Relaxed point defects in Ca4Pd3Cu (Pmm2)

Each is one defect in a periodic cell, named by the atoms that it adds and removes. Nearby atoms may have rearranged, and its site needn't be the most stable one. Unless it was free, the lattice is the bulk crystal's, which may come from another functional.

One interstitial F atom (Ca32Cu8FPd24), relaxed in r2SCAN with the lattice free:
65
Lattice="-7.9523 -8.6711 0 7.9523 0 -10.8766 15.9045 -17.3423 -21.7531" pbc="T T T"
Pd 17.862 -21.649 -30.37
Pd 21.833 -17.336 -30.376
Ca 13.891 -21.631 -27.147
Ca 17.879 -17.349 -27.147
Pd 11.909 -23.826 -26.503
Pd 15.885 -19.49 -26.464
Pd 11.909 -21.559 -24.899
Pd 15.933 -17.318 -24.748
Ca 9.926 -19.464 -24.153
Ca 13.891 -19.464 -24.153
Ca 10.024 -23.826 -24.119
Ca 13.929 -15.154 -24.142
Ca 7.951 -17.341 -21.732
Ca 11.909 -17.312 -21.734
Ca 15.867 -17.341 -21.732
Ca 15.867 -12.968 -21.732
Cu 9.942 -19.502 -20.886
Cu 9.912 -15.154 -20.867
Cu 13.906 -15.154 -20.867
Cu 13.876 -10.807 -20.886
Pd 9.938 -17.336 -19.499
Pd 9.938 -12.973 -19.499
Pd 13.88 -12.973 -19.499
Pd 13.909 -8.66 -19.494
Ca 7.933 -19.49 -18.609
Ca 7.983 -15.154 -18.573
Ca 11.909 -15.154 -18.61
Ca 11.909 -10.783 -18.614
Ca 5.968 -17.297 -16.253
Ca 5.968 -13.012 -16.253
Ca 9.926 -12.96 -16.27
Ca 9.898 -8.626 -16.253
Pd 3.957 -19.399 -15.651
Pd 3.957 -15.154 -15.599
Pd 7.992 -15.154 -15.573
Pd 7.933 -10.819 -15.587
Pd 3.957 -17.291 -13.872
Pd 3.957 -13.018 -13.872
Pd 7.981 -12.991 -13.871
Pd 7.885 -8.647 -13.871
Ca 1.937 -15.154 -13.265
Ca 1.974 -10.845 -13.277
Ca 5.939 -10.845 -13.277
Ca 5.841 -6.483 -13.243
F 3.957 -6.483 -11.792
Ca -0.001 -12.968 -10.856
Ca 3.957 -12.997 -10.858
Ca 3.957 -8.577 -10.876
Ca 3.957 -4.389 -10.876
Cu 1.99 -10.807 -10.01
Cu 5.924 -2.16 -10.01
Cu 1.78 -6.483 -9.878
Cu 6.133 -6.483 -9.878
Pd 1.957 -8.66 -8.617
Pd 5.956 -4.307 -8.617
Ca -0.019 -10.819 -7.732
Ca -0.07 -6.483 -7.697
Ca 3.957 -6.483 -7.711
Ca 3.957 -2.184 -7.737
Ca -2.013 -8.678 -5.394
Ca 1.946 -4.341 -5.377
Pd -3.996 -10.91 -4.774
Pd -0.078 -6.483 -4.697
Pd -3.996 -8.75 -3.146
Pd -0.067 -4.32 -2.994
